Relaxed structures from a DFT study of these cases:
- W on Ga's site near the interface of amorphous Al2O3 on amorphous InGaZnO4
- W on Ga's site with added H near the interface of amorphous Al2O3 on amorphous InGaZnO4

They can include metastable forms and reference structures, such as a clean host or a free molecule. Learned potentials proposed many of the starting structures, and made any amorphous part.

A periodic cell (Al52Ga19HIn20O158WZn20, charge +2), relaxed in r2SCAN:
271
Lattice="11 0 0 0 11 0 0 0 25.6374" pbc="T T T"
O 7.582 9.482 0.194
O 0.277 9.913 0.23
Ga 8.298 3.748 0.299
In 2.577 3.927 0.504
O 5.682 7.173 0.609
Zn 7.005 0.257 0.722
Zn 3.569 0.506 0.682
Ga 5.696 5.292 1.041
In 9.411 9.085 1.026
O 8.98 5.318 1.073
In 3.57 7.503 1.084
O 1.392 7.717 1.128
O 5.856 3.224 1.154
In 10.953 6.141 1.151
O 3.846 5.363 1.338
O 9.077 2.647 1.587
Zn 10.971 2.891 1.633
O 0.411 0.97 1.739
O 3.104 2.165 1.659
O 3.305 9.833 1.657
Zn 1.434 9.632 1.846
O 0.942 4.458 2.143
O 5.786 0.264 2.348
O 8.737 10.639 2.389
Ga 5.712 2.097 2.529
O 9.602 7.55 2.506
O 6.395 5.553 2.823
Zn 8.448 5.809 2.926
Ga 10.311 0.322 3.044
O 4.278 7.699 3.078
Ga 2.79 1.992 3.444
Zn 8.778 2.889 3.468
O 0.327 9.739 3.469
In 4.203 9.883 3.556
O 0.989 6.717 3.664
O 7.09 2.1 3.782
O 4.543 2.697 3.868
Zn 4.935 4.702 3.854
Ga 1.29 4.883 3.929
Ga 10.674 7.984 3.951
In 7.318 10.906 4.07
O 9.394 4.528 4.22
Zn 2.82 7.114 4.199
In 6.037 7.32 4.227
O 1.603 3.024 4.348
O 2.869 0.402 4.353
O 10.051 1.486 4.447
O 3.182 5.201 4.532
O 5.977 9.377 4.487
O 7.932 6.875 4.951
Zn 1.471 10.13 5.042
O 2.864 8.808 5.096
Ga 5.729 2.428 5.398
O 6.209 4.226 5.446
O 8.706 10.062 5.426
Zn 0.026 3.005 5.564
O 10.65 8.178 5.759
O 6.534 0.888 5.885
O 0.813 4.935 5.862
In 8.331 4.979 5.939
O 5.063 6.833 6.08
In 2.72 4.049 6.3
In 9.704 0.574 6.409
In 8.618 8.237 6.518
O 4.136 2.426 6.553
Zn 0.3 6.572 6.698
Zn 2.71 0.915 6.827
O 0.751 10.759 6.753
In 3.805 8.244 6.877
O 9.63 2.729 6.966
Zn 5.644 5.284 7.049
O 1.449 2.525 7.096
O 4.122 10.37 7.201
O 9.421 6.316 7.31
O 1.693 7.684 7.648
In 6.324 10.811 7.593
O 7.319 4.602 7.847
O 7.017 8.819 7.799
Ga 0.728 9.286 7.898
O 4.022 4.608 8.03
O 8.384 0.48 8.083
In 8.018 2.634 8.432
Ga 4.339 2.598 8.466
O 6.04 1.876 8.59
In 0.205 3.06 8.688
O 10.077 9.062 8.735
Zn 8.656 5.604 8.943
O 3.191 1.15 8.961
O 4.149 8.258 8.991
Ga 3.762 10.218 9.052
O 1.902 9.766 9.373
O 9.427 3.882 9.585
Zn 2.184 7.659 9.63
In 6.275 8.172 9.629
O 10.813 1.271 9.735
Ga 4.264 5.165 9.806
O 5.487 10.461 9.81
In 9.283 10.884 9.897
Zn 1.543 0.588 9.987
O 1.652 3.883 10.003
O 5.784 6.133 10.125
O 8.283 7.046 10.223
O 4.447 3.343 10.29
Ga 9.931 7.923 10.284
Zn 6.086 1.418 10.514
O 0.463 6.954 10.477
O 8.035 1.535 10.571
O 3.093 6.263 10.784
Ga 2.837 2.955 11.163
O 9.656 9.409 11.395
In 9.2 2.912 11.537
Zn 7.15 5.792 11.453
In 1.075 5.247 11.575
O 2.254 1.295 11.656
O 3.535 9.065 11.759
Zn 4.967 10.351 11.799
O 6.416 8.971 11.872
Ga 4.071 7.198 12.039
O 5.289 1.147 12.253
O 10.934 3.515 12.333
O 8.081 4.488 12.38
O 2.793 4.164 12.536
O 5.724 6.711 12.804
O 10.389 0.604 12.95
Ga 1.14 1.201 13.089
Ga 10.233 9.702 13.121
Ga 2.359 9.078 13.199
O 0.615 8.423 13.418
O 8.273 7.811 13.548
O 0.532 5.611 13.605
O 3.153 7.383 13.617
W 6.618 8.246 13.556
Ga 6.036 1.888 13.711
O 7.88 2.103 13.791
Zn 4.019 4.25 13.908
O 5.866 3.713 13.952
O 1.913 10.713 13.954
Al 0.082 3.964 14.106
Al 7.767 4.011 14.056
O 6.308 9.933 14.325
O 1.014 2.447 14.368
Al 0.664 7.024 14.582
O 9.529 9.944 14.787
In 9.381 1.073 14.918
O 9.455 3.766 14.878
O 7.478 5.518 15.058
H 4.281 9.664 15.069
O 3.424 9.245 15.24
O 5.728 7.562 15.303
O 5.38 1.347 15.414
O 4.131 5.638 15.4
Al 3.669 7.388 15.423
O 10.265 7.213 15.614
O 3.157 3.397 15.749
O 1.965 6.778 15.748
Al 2.092 10.427 15.755
Al 6.304 10.889 15.848
Al 5.852 5.651 15.858
O 0.726 4.248 16.027
Al 8.71 6.45 16.019
Al 1.425 2.498 16.121
Al 2.418 5.048 16.144
Al 9.899 8.916 16.198
O 7.909 0.317 16.334
O 2.332 1.018 16.336
O 0.633 9.578 16.344
Al 4.652 2.688 16.446
O 8.234 8.159 16.434
O 10.595 1.88 16.531
Al 9.815 3.565 16.719
O 5.791 4.035 16.749
O 5.563 9.683 16.869
Al 6.573 8.153 17.002
O 8.959 5.141 17.206
O 8.112 2.81 17.289
O 3.944 7.606 17.344
O 6.627 6.32 17.416
Al 7.299 4.336 17.647
O 2.801 10.142 17.67
Al 7.929 1.173 17.879
O 2.533 5.181 17.892
Al 4.229 9.238 17.935
O 4.321 1.927 17.968
O 1.59 2.594 18.063
Al 1.053 9.565 18.093
Al 2.672 1.052 18.2
Al 2.744 6.834 18.426
O 10.202 9.093 18.446
O 10.361 3.51 18.519
O 1.406 7.941 18.61
O 6.493 0.508 18.655
Al 10.924 1.782 18.667
Al 1.176 4.288 18.719
O 0.93 0.202 18.802
O 9.371 0.811 18.804
O 6.764 8.45 18.762
O 0.147 5.742 18.887
Al 9.485 5.043 19.247
Al 7.231 6.743 19.208
Al 10.72 7.421 19.289
O 7.509 4.731 19.358
O 8.973 6.833 19.356
Al 5.141 1.48 19.518
Al 9.501 10.265 19.647
O 4.574 9.3 19.681
Al 6.401 9.923 19.845
O 3.369 0.847 19.913
O 3.484 6.706 20.013
O 0.495 1.903 20.439
O 1.895 4.233 20.392
O 5.968 6.349 20.387
O 6.027 2.772 20.462
O 8.026 10.148 20.517
Al 1.01 0.183 20.722
Al 6.169 4.586 20.825
Al 4.881 7.721 20.819
O 2.08 9.736 20.83
O 5.599 0.317 20.9
O 9.81 4.692 20.958
O 0.134 7.46 21.01
Al 3.775 10.417 21
Al 2.974 5.448 21.132
O 10.49 10.326 21.055
Al 1.31 2.974 21.517
O 6.245 8.752 21.476
O 4.401 4.524 21.651
Al 6.634 1.632 21.843
Al 0.083 5.771 21.849
Al 1.681 8.168 21.791
O 3.632 8.292 22.023
O 1.849 6.285 22.198
Al 7.624 9.603 22.163
O 8.294 2.325 22.252
O 7.213 4.833 22.311
Al 8.897 4.184 22.408
O 1.02 0.465 22.522
O 2.707 2.435 22.515
O 0.458 3.972 22.656
O 3.887 10.929 22.78
Al 4.16 3.333 22.938
Al 10.63 10.233 22.871
O 7.015 0.089 23.018
O 9.098 9.069 22.991
O 5.625 2.364 23.134
O 9.793 5.928 23.096
Al 2.482 0.837 23.325
O 0.796 8.864 23.275
O 5.04 6.452 23.509
Al 6.588 5.763 23.696
Al 4.159 7.919 23.651
Al 9.289 7.451 23.769
Al 5.375 10.834 23.766
Al 8.729 1.716 23.879
O 10.025 0.528 24.176
O 9.333 3.533 24.206
O 7.585 7.17 24.181
O 5.373 9.125 24.25
Al 0.115 3.935 24.351
O 4.073 3.463 24.695
O 2.844 8.049 24.777
O 2.158 0.514 24.978
Al 5.727 2.624 25.026
Al 1.057 8.395 25.015
O 6.697 4.611 25.079
O 7.516 1.948 25.174
O 1.016 5.157 25.207
O 10.285 7.658 25.219
Al 6.568 8.224 25.198
O 5.215 0.804 25.251
O 0.612 2.574 25.348
Al 0.456 0.741 25.509

A periodic cell (Al52Ga19HIn20O158WZn20, charge +2), relaxed in r2SCAN:
271
Lattice="11 0 0 0 11 0 0 0 25.6374" pbc="T T T"
O 7.584 9.471 0.218
O 0.294 9.917 0.247
Ga 8.3 3.753 0.308
In 2.584 3.936 0.491
O 5.7 7.163 0.636
Zn 6.989 0.252 0.686
Zn 3.574 0.513 0.688
In 9.422 9.086 1.043
Ga 5.706 5.285 1.064
O 8.979 5.324 1.097
In 3.583 7.492 1.082
O 1.401 7.712 1.143
O 5.878 3.22 1.167
In 10.953 6.144 1.16
O 3.854 5.359 1.341
O 3.124 2.188 1.638
O 9.09 2.651 1.586
Zn 10.986 2.903 1.631
O 3.354 9.799 1.613
O 0.442 0.987 1.745
Zn 1.478 9.633 1.842
O 0.951 4.471 2.164
O 5.83 0.267 2.346
O 8.793 10.629 2.414
O 9.644 7.555 2.542
Ga 5.775 2.098 2.55
O 6.413 5.532 2.854
Zn 8.474 5.817 2.959
Ga 10.363 0.32 3.054
O 4.298 7.677 3.091
Ga 2.833 2 3.419
Zn 8.811 2.884 3.469
O 0.396 9.75 3.485
In 4.281 9.863 3.503
O 1.036 6.73 3.726
O 7.135 2.084 3.821
O 4.584 2.688 3.879
Zn 4.977 4.677 3.897
Ga 1.351 4.886 3.934
Ga 10.732 8.015 3.971
In 7.361 10.887 4.073
O 2.939 0.369 4.215
O 9.412 4.518 4.24
Zn 2.857 7.137 4.249
In 6.043 7.286 4.272
O 10.104 1.5 4.447
O 1.67 3.02 4.367
O 6.043 9.338 4.441
O 3.232 5.213 4.567
O 7.951 6.848 4.976
Zn 1.596 10.184 5.013
O 2.957 8.83 5.141
Ga 5.727 2.382 5.435
O 8.769 10.057 5.416
O 6.213 4.184 5.515
Zn 0.055 3.016 5.57
O 10.707 8.203 5.798
O 6.484 0.807 5.876
O 0.853 4.908 5.854
In 8.352 4.949 5.961
O 5.123 6.835 6.192
In 2.759 4.011 6.298
In 9.741 0.588 6.392
In 8.655 8.234 6.514
O 4.125 2.359 6.587
Zn 0.327 6.541 6.646
O 0.815 10.782 6.717
In 3.847 8.24 6.949
Zn 2.661 0.895 7.016
O 9.659 2.727 6.976
O 1.46 2.529 7.13
Zn 5.695 5.254 7.133
O 9.475 6.305 7.299
O 4.16 10.293 7.348
O 1.763 7.652 7.587
In 6.342 10.826 7.654
O 7.035 8.818 7.766
Ga 0.732 9.26 7.791
O 7.405 4.599 7.884
O 4.034 4.578 8.047
O 8.421 0.474 8.059
Ga 4.366 2.601 8.493
In 8.076 2.629 8.47
O 6.079 1.907 8.573
In 0.259 3.018 8.747
O 10.096 9.021 8.681
O 3.22 1.138 9.033
Zn 8.823 5.562 8.951
Ga 3.808 10.21 9.201
O 4.225 8.273 9.344
O 1.896 9.705 9.287
Zn 1.965 7.549 9.532
In 6.43 8.057 9.576
O 9.5 3.832 9.652
O 10.884 1.215 9.761
Ga 4.239 5.173 9.834
O 5.569 10.531 9.886
In 9.327 10.856 9.859
O 1.745 3.867 10
O 5.847 6.033 10.026
Zn 1.586 0.46 10.099
O 8.321 7.033 10.219
O 4.506 3.357 10.316
Ga 9.955 7.944 10.294
O 0.359 6.795 10.373
Zn 6.117 1.444 10.517
O 8.062 1.492 10.536
O 3.053 6.341 10.732
Ga 2.921 2.947 11.204
Zn 7.232 5.554 11.283
Ga 3.983 7.817 11.411
O 9.883 9.458 11.38
In 1.109 5.191 11.549
In 9.268 2.725 11.634
O 2.265 1.327 11.698
O 3.248 9.555 11.69
O 5.796 8.547 11.765
Zn 5.018 10.428 11.89
O 5.268 1.245 12.247
O 0.059 3.369 12.332
O 8.17 4.377 12.356
O 2.861 4.226 12.525
O 10.222 0.825 12.833
O 5.905 6.108 12.818
Ga 0.985 1.45 12.981
Ga 10.591 9.89 13.07
O 0.784 8.338 13.296
Ga 2.477 9.208 13.343
O 3.871 7.66 13.368
O 7.933 7.808 13.39
Zn 4.321 4.755 13.538
O 0.38 5.58 13.476
W 6.229 7.731 13.472
Ga 5.975 1.941 13.741
O 7.826 2.084 13.807
O 1.371 10.727 13.885
O 5.892 3.744 14.014
Al 7.758 4.01 14.047
H 7.38 10.011 13.969
Al 0.069 3.967 14.13
O 6.419 9.98 14.153
O 1.036 2.502 14.406
Al 0.596 6.987 14.43
O 9.462 9.943 14.531
In 9.333 1.089 14.913
O 9.427 3.761 14.855
O 7.438 5.528 15.074
O 3.1 9.25 15.118
O 4.164 5.684 15.343
Al 3.652 7.505 15.333
O 5.714 7.592 15.31
O 5.325 1.349 15.407
O 2.004 6.709 15.412
O 10.196 7.198 15.448
Al 1.895 10.409 15.715
O 3.106 3.398 15.842
Al 6.201 10.856 15.769
Al 9.808 8.913 15.924
O 0.672 4.286 16.013
Al 2.439 5.048 16.05
Al 5.825 5.598 15.952
Al 8.681 6.431 16.023
Al 1.438 2.516 16.137
O 7.844 0.232 16.278
O 2.254 0.978 16.312
O 8.24 8.169 16.404
O 0.404 9.625 16.382
O 10.559 1.874 16.5
Al 4.591 2.684 16.451
Al 9.814 3.557 16.701
O 5.758 4.017 16.832
O 5.52 9.657 16.826
Al 6.594 8.196 17.023
O 8.096 2.743 17.24
O 8.919 5.114 17.196
O 3.859 7.63 17.26
O 6.601 6.372 17.421
Al 7.307 4.239 17.679
O 2.687 10.112 17.67
Al 7.9 1.101 17.833
O 2.469 5.235 17.808
Al 4.149 9.257 17.871
O 4.274 1.87 17.954
O 1.549 2.588 18.061
Al 0.926 9.553 18.125
Al 2.611 1.006 18.183
Al 2.715 6.853 18.395
O 10.323 3.502 18.51
O 6.463 0.486 18.645
O 1.351 7.913 18.558
Al 10.889 1.783 18.692
Al 1.167 4.301 18.686
O 10.202 9.084 18.682
O 0.882 0.211 18.827
O 9.332 0.802 18.796
O 6.8 8.476 18.768
O 0.12 5.727 18.93
Al 7.217 6.746 19.203
Al 9.472 5.02 19.279
Al 10.686 7.42 19.334
O 7.495 4.693 19.364
O 8.948 6.793 19.372
Al 5.097 1.459 19.51
O 4.549 9.288 19.631
Al 9.469 10.299 19.726
Al 6.377 9.931 19.841
O 3.317 0.823 19.914
O 3.473 6.705 19.971
O 1.913 4.228 20.356
O 5.951 6.341 20.368
O 0.471 1.919 20.459
O 5.994 2.754 20.456
O 7.978 10.199 20.56
Al 0.989 0.195 20.746
Al 6.149 4.575 20.819
Al 4.862 7.723 20.78
O 2.036 9.719 20.838
O 5.553 0.304 20.893
O 9.797 4.666 20.987
Al 3.741 10.393 20.992
Al 2.97 5.453 21.104
O 0.107 7.445 21.051
O 10.444 10.403 21.132
Al 1.328 2.986 21.504
O 6.222 8.742 21.462
O 4.396 4.537 21.643
Al 6.611 1.613 21.839
Al 1.655 8.163 21.805
Al 0.08 5.757 21.87
O 3.628 8.287 22.006
O 1.858 6.284 22.186
Al 7.595 9.593 22.178
O 8.272 2.315 22.26
O 7.193 4.833 22.31
Al 8.865 4.167 22.417
O 1.028 0.471 22.549
O 2.721 2.438 22.506
O 0.502 3.991 22.66
O 3.872 10.909 22.783
Al 4.164 3.347 22.934
Al 10.621 10.247 22.909
O 6.981 0.079 23.024
O 9.076 9.067 23.012
O 5.623 2.371 23.133
O 9.795 5.917 23.125
Al 2.493 0.85 23.331
O 0.782 8.863 23.294
O 5.028 6.438 23.537
Al 4.152 7.91 23.639
Al 6.58 5.758 23.704
Al 9.287 7.449 23.779
Al 5.352 10.817 23.77
Al 8.729 1.717 23.885
O 10.021 0.531 24.206
O 9.335 3.527 24.202
O 7.581 7.161 24.189
Al 0.117 3.946 24.344
O 5.37 9.109 24.258
O 4.082 3.473 24.694
O 2.84 8.034 24.772
O 2.168 0.531 24.987
Al 5.73 2.628 25.024
Al 1.06 8.392 25.027
O 6.705 4.605 25.086
O 5.213 0.803 25.248
O 7.517 1.945 25.178
O 1.013 5.164 25.218
O 10.281 7.662 25.237
Al 6.569 8.215 25.21
O 0.615 2.586 25.348
Al 0.468 0.751 25.518

A periodic cell (Al52Ga19HIn20O158WZn20, charge +4), relaxed in r2SCAN:
271
Lattice="11 0 0 0 11 0 0 0 25.6374" pbc="T T T"
O 7.565 9.486 0.229
O 0.273 9.916 0.24
Ga 8.305 3.729 0.3
In 2.585 3.928 0.529
O 5.69 7.176 0.623
Zn 6.954 0.261 0.696
Zn 3.559 0.528 0.685
Ga 5.706 5.292 1.037
In 9.409 9.095 1.02
O 8.998 5.296 1.079
In 10.967 6.137 1.145
In 3.58 7.496 1.066
O 1.406 7.719 1.142
O 5.867 3.235 1.174
O 3.858 5.362 1.37
O 9.093 2.629 1.595
Zn 10.985 2.899 1.636
O 3.165 2.172 1.722
O 3.295 9.895 1.72
O 0.445 0.976 1.759
Zn 1.433 9.634 1.839
O 0.959 4.458 2.173
O 5.798 0.297 2.371
O 8.78 10.63 2.427
O 9.641 7.549 2.489
Ga 5.705 2.125 2.558
O 6.416 5.566 2.823
Zn 8.486 5.799 2.912
Ga 10.348 0.329 3.059
O 4.304 7.723 3.053
Ga 2.834 2 3.498
Zn 8.817 2.887 3.467
O 0.358 9.739 3.492
In 4.223 9.891 3.581
O 0.997 6.691 3.719
O 7.113 2.127 3.803
Zn 4.947 4.736 3.86
Ga 10.689 7.977 3.944
O 4.58 2.708 3.963
Ga 1.3 4.854 3.973
In 7.345 10.942 4.05
Zn 2.84 7.105 4.128
In 6.126 7.373 4.118
O 9.44 4.515 4.226
O 1.62 3.004 4.377
O 2.929 0.449 4.518
O 10.079 1.482 4.489
O 6.018 9.415 4.465
O 3.202 5.205 4.57
O 8.028 6.901 4.865
O 2.898 8.782 5.09
Zn 1.49 10.081 5.061
Ga 5.843 2.479 5.438
O 6.3 4.277 5.418
O 8.681 10.041 5.429
Zn 0.152 2.929 5.672
O 10.673 8.169 5.758
O 6.646 0.94 5.944
O 0.833 4.876 5.918
In 8.374 5.034 5.896
O 5.29 6.933 5.991
In 9.743 0.504 6.387
In 2.793 4.122 6.401
In 8.652 8.216 6.491
Zn 2.938 0.915 6.619
O 4.318 2.569 6.737
Zn 0.331 6.549 6.685
O 0.733 10.721 6.728
In 3.832 8.103 6.832
Zn 5.736 5.331 6.986
O 4.204 10.364 7.121
O 1.682 2.459 7.162
O 9.876 2.581 7.16
O 9.433 6.318 7.3
O 1.717 7.634 7.618
In 6.444 10.729 7.559
O 3.92 5.311 7.73
O 7.455 4.503 7.8
O 7.129 8.761 7.819
Ga 0.792 9.256 7.862
O 8.509 0.431 8.093
In 8.166 2.611 8.503
Ga 4.463 2.336 8.603
O 6.209 1.809 8.692
O 10.134 9.058 8.722
In 0.383 2.805 8.789
Zn 8.715 5.582 8.946
O 4.239 8.222 8.886
Ga 3.847 10.125 8.955
O 3.381 0.971 9.177
O 1.971 9.669 9.275
Ga 4.299 5.401 9.501
In 6.283 8.118 9.622
Zn 2.185 7.67 9.671
O 5.658 10.309 9.697
O 9.633 3.936 9.751
In 9.58 10.879 9.824
O 5.987 6.027 9.865
O 0.216 1.091 9.951
O 4.283 3.574 9.984
O 1.528 4.043 10.045
O 8.344 7.056 10.254
Ga 9.932 8.007 10.312
O 0.376 6.923 10.386
Zn 1.959 0.303 10.486
Zn 6.345 1.036 10.482
O 8.238 1.43 10.482
O 3.238 6.376 10.638
Ga 2.835 3.338 11.151
In 0.171 5.091 11.267
Zn 7.163 5.704 11.385
O 9.876 9.51 11.434
O 2.986 9.891 11.679
O 2.371 1.72 11.827
O 5.982 8.742 11.771
Zn 4.802 10.317 11.803
In 9.083 2.611 11.863
O 5.435 1.074 12.142
Ga 3.945 6.24 12.305
O 10.898 3.334 12.394
O 8.155 4.452 12.366
O 3.217 4.534 12.542
O 5.794 6.349 12.761
O 10.196 0.817 12.98
Ga 0.993 1.505 12.992
Ga 10.664 9.901 13.106
O 0.745 8.354 13.33
Ga 2.483 9.146 13.254
O 0.273 5.603 13.412
O 3.676 7.638 13.426
O 8.008 7.836 13.477
W 6.312 8.09 13.476
Ga 5.999 1.855 13.646
O 7.852 2.088 13.697
O 5.875 3.664 13.921
O 1.329 10.773 13.852
Al 7.704 4.056 14.045
Al 0.042 4.015 14.161
Zn 4.013 4.036 14.152
O 6.216 9.854 14.172
O 1.146 2.629 14.365
Al 0.538 6.987 14.436
H 8.676 9.398 14.387
O 9.518 9.793 14.687
O 9.394 3.731 14.864
In 9.278 1.129 14.954
O 7.42 5.523 15.061
O 3.108 9.289 15.067
O 5.328 1.342 15.347
Al 3.619 7.531 15.347
O 5.687 7.551 15.307
O 4.096 5.687 15.384
O 1.949 6.73 15.428
O 10.231 7.182 15.6
Al 1.923 10.456 15.618
Al 6.146 10.797 15.691
O 3.16 3.41 15.82
Al 5.794 5.681 15.896
O 0.681 4.305 16.014
Al 8.656 6.434 16.015
Al 1.401 2.516 16.129
Al 2.394 5.11 16.105
O 7.792 0.252 16.213
O 2.271 1.004 16.283
O 10.568 1.89 16.449
O 8.211 8.165 16.407
Al 9.903 8.836 16.355
O 0.5 9.662 16.357
Al 4.654 2.648 16.478
Al 9.766 3.551 16.719
O 5.755 4.031 16.748
O 5.525 9.656 16.836
Al 6.558 8.17 17.006
O 8.062 2.749 17.223
O 8.902 5.111 17.186
O 3.827 7.651 17.273
O 6.591 6.342 17.417
Al 7.272 4.284 17.644
O 2.749 10.163 17.695
Al 7.855 1.099 17.805
O 2.466 5.235 17.847
Al 4.177 9.263 17.894
O 4.285 1.879 17.967
O 1.545 2.59 18.04
Al 1.04 9.583 18.079
Al 2.629 1.018 18.179
Al 2.71 6.864 18.424
O 10.131 9.058 18.396
O 10.302 3.48 18.502
O 6.449 0.482 18.644
O 1.334 7.932 18.556
O 9.325 0.769 18.713
Al 10.877 1.773 18.703
Al 1.152 4.293 18.702
O 0.871 0.202 18.805
O 6.769 8.457 18.756
O 0.097 5.714 18.881
Al 7.2 6.739 19.202
O 7.483 4.699 19.346
Al 9.442 5.017 19.266
O 8.94 6.808 19.348
Al 10.683 7.393 19.287
Al 5.098 1.459 19.532
O 4.552 9.286 19.649
Al 9.466 10.255 19.627
Al 6.374 9.918 19.838
O 3.313 0.838 19.92
O 3.456 6.709 19.994
O 0.46 1.902 20.447
O 1.887 4.225 20.366
O 5.938 6.336 20.372
O 5.989 2.759 20.462
O 7.999 10.164 20.514
Al 0.997 0.174 20.716
Al 6.137 4.574 20.83
Al 4.862 7.721 20.799
O 2.051 9.711 20.809
O 5.562 0.302 20.898
O 9.79 4.673 20.968
O 0.11 7.447 20.998
O 10.468 10.318 21.029
Al 3.746 10.396 20.994
Al 2.956 5.446 21.121
Al 1.302 2.975 21.509
O 6.229 8.743 21.46
O 4.378 4.528 21.661
Al 6.611 1.627 21.845
Al 1.658 8.158 21.784
Al 0.066 5.761 21.855
O 3.622 8.29 22.012
O 1.834 6.285 22.187
Al 7.603 9.601 22.156
O 8.271 2.325 22.257
O 7.191 4.834 22.31
Al 8.871 4.176 22.416
O 1.006 0.446 22.514
O 2.69 2.431 22.519
O 0.468 3.981 22.655
O 3.863 10.915 22.779
Al 4.138 3.334 22.95
Al 10.611 10.226 22.857
O 6.994 0.088 23.014
O 9.081 9.069 22.987
O 5.605 2.362 23.141
O 9.781 5.923 23.103
Al 2.465 0.83 23.321
O 0.777 8.854 23.27
O 5.027 6.456 23.539
Al 4.153 7.929 23.642
Al 6.579 5.767 23.699
Al 9.284 7.451 23.769
Al 5.353 10.839 23.761
Al 8.721 1.71 23.878
O 10.02 0.524 24.18
O 9.336 3.523 24.209
O 7.582 7.171 24.189
Al 0.121 3.934 24.349
O 5.37 9.13 24.251
O 4.064 3.462 24.714
O 2.843 8.073 24.781
O 2.153 0.52 24.982
Al 5.725 2.635 25.029
Al 1.051 8.4 25.011
O 6.697 4.607 25.082
O 7.511 1.952 25.18
O 1.027 5.15 25.219
O 10.286 7.659 25.223
Al 6.564 8.228 25.198
O 5.207 0.807 25.257
O 0.617 2.577 25.361
Al 0.451 0.744 25.511
